Relaxed structures: Fm-3m TiN(100) on R-3m CuCrO2(1-102)

2 cells of TiN(100) on 1 of CuCrO2(1-102), with [011] along [11-20]; the film is strained by −0.4% and −0.8% in the plane and +0.4% along its normal. The learned potential PET-MAD placed the film on the substrate, for up to three pairs of terminations. DFT then relaxed up to 6 Å on each side of the interface, with the rest of the substrate held and the rest of the film rigid, and the same atoms of each slab alone.

The interface (8 Cr, 8 Cu, 12 N, 16 O and 12 Ti atoms), relaxed in r2SCAN+rVV10:
56
Lattice="2.9692 0 0 0 5.962 0 0 0 44.8" pbc="T T F"
O 0.002 3.904 7.08
Cu 0.001 5.671 7.65
Cr 1.486 2.896 7.668
O 2.968 1.534 8.044
O 1.485 3.154 9.585
Cr 2.968 1.928 10.027
Cu 1.486 4.929 10.079
O 1.484 0.74 10.56
O 0 2.414 11.971
Cr 1.485 1.199 12.485
Cu 0 4.18 12.485
O 0 5.946 13
O 1.485 1.718 14.402
Cr 0 0.502 14.917
Cu 1.485 3.484 14.917
O 1.485 5.25 15.432
O 0 1.021 16.834
Cu 0 2.787 17.349
Cr 1.485 5.768 17.349
O 0 4.553 17.863
O 1.485 0.324 19.266
Cu 1.485 2.09 19.781
Cr 0 5.071 19.781
O 1.485 3.856 20.306
O 2.968 5.571 21.705
Cu 2.968 1.38 22.22
Cr 1.483 4.351 22.238
O 2.968 3.153 22.746
O 1.482 4.816 24.2
Cu 1.482 0.66 24.395
Cr 2.967 3.583 24.71
O 1.482 2.369 25.009
N 2.966 3.857 26.846
N 2.966 0.828 27.016
Ti 1.482 2.285 27.047
Ti 1.482 5.354 27.121
Ti 2.966 0.854 29.146
N 1.482 2.33 29.116
Ti 2.966 3.804 29.113
N 1.482 5.309 29.107
Ti 1.482 2.336 31.2
N 2.966 3.822 31.242
Ti 1.482 5.307 31.194
N 2.966 0.841 31.26
N 1.483 2.331 33.335
N 1.483 5.312 33.335
Ti 2.966 0.841 33.365
Ti 2.966 3.822 33.365
Ti 1.481 2.33 35.449
Ti 1.481 5.311 35.449
N 2.968 0.84 35.469
N 2.968 3.821 35.469
Ti 2.968 0.839 37.456
Ti 2.968 3.82 37.456
N 1.485 2.332 37.645
N 1.485 5.313 37.645

The strained slab of Fm-3m TiN(100) alone (12 N and 12 Ti atoms), relaxed in r2SCAN+rVV10:
24
Lattice="2.9692 0 0 0 5.962 0 0 0 24" pbc="T T F"
N 0.002 0.845 6.659
N 0.003 3.826 6.659
Ti 1.487 2.336 6.836
Ti 1.487 5.317 6.836
N 1.487 2.336 8.815
N 1.487 5.317 8.815
Ti 0.003 0.845 8.852
Ti 0.003 3.826 8.852
Ti 1.487 2.336 10.905
Ti 1.487 5.317 10.905
N 0.003 0.845 10.969
N 0.003 3.826 10.969
N 1.489 2.335 13.047
N 1.489 5.316 13.047
Ti 0.002 0.846 13.077
Ti 0.002 3.827 13.077
N 0.004 0.844 15.181
Ti 1.487 2.335 15.161
N 0.004 3.825 15.181
Ti 1.487 5.316 15.161
Ti 0.005 0.844 17.168
Ti 0.005 3.825 17.168
N 1.49 2.336 17.357
N 1.49 5.317 17.357
